Relaxed surfaces of NaC6 (P6/mmm)

Miller indices refer to the conventional cell with roughly a = 4.3 Å, c = 4.5 Å. A slab's termination, or an adsorbate's site, needn't be the most stable one. Unless it was free, the lattice is the bulk crystal's, which may come from another functional.

A (0001) slab (18 C and 3 Na atoms), relaxed in r2SCAN with the first 7 atoms held:
21
Lattice="4.3102 0 0 -2.1551 3.7328 0 0 0 26.1064" pbc="T T F"
Na 0 0 11.925
C 1.438 0 14.182
C 2.872 0 14.182
C -0.719 1.245 14.182
C 0.719 1.245 14.182
C -1.436 2.488 14.182
C 1.436 2.488 14.182
Na 0 0 7.053
C 1.437 0 9.662
C 2.873 0 9.662
C -0.719 1.245 9.662
C 0.719 1.245 9.662
C -1.436 2.488 9.662
C 1.436 2.488 9.662
Na 0 0 16.42
C 1.437 0 18.681
C 2.873 0 18.681
C -0.719 1.245 18.681
C 0.719 1.245 18.681
C -1.437 2.488 18.681
C 1.437 2.488 18.681

A (0001) slab (36 C and 6 Na atoms), relaxed in r2SCAN:
42
Lattice="4.3102 0 0 0 7.4655 0 0 0 28.3637" pbc="T T F"
Na 0 0 7.222
C 0.718 1.248 9.649
C 3.592 1.248 9.649
C 1.437 2.492 9.645
C 2.873 2.492 9.645
C 0.719 3.733 9.645
C 3.591 3.733 9.645
C 1.437 4.974 9.645
C 2.873 4.974 9.645
C 0.718 6.217 9.649
C 3.592 6.217 9.649
C 1.439 0 9.65
C 2.871 0 9.65
Na 0 0 11.926
Na 2.155 3.733 11.923
C 1.437 0 14.185
C 2.873 0 14.185
C 0.72 1.245 14.184
C 3.591 1.245 14.184
C 1.436 2.488 14.18
C 2.875 2.488 14.18
C 0.718 3.733 14.179
C 3.592 3.733 14.179
C 1.436 4.978 14.18
C 2.875 4.978 14.18
C 0.72 6.22 14.184
C 3.591 6.22 14.184
Na 0 0 16.44
Na 2.155 3.733 16.438
C 1.436 0 18.719
C 2.874 0 18.719
C 0.718 1.241 18.718
C 3.592 1.241 18.718
C 1.437 2.485 18.715
C 2.874 2.485 18.715
C 0.716 3.733 18.713
C 3.594 3.733 18.713
C 1.437 4.981 18.715
C 2.874 4.981 18.715
C 0.718 6.224 18.718
C 3.592 6.224 18.718
Na 2.155 3.733 21.142
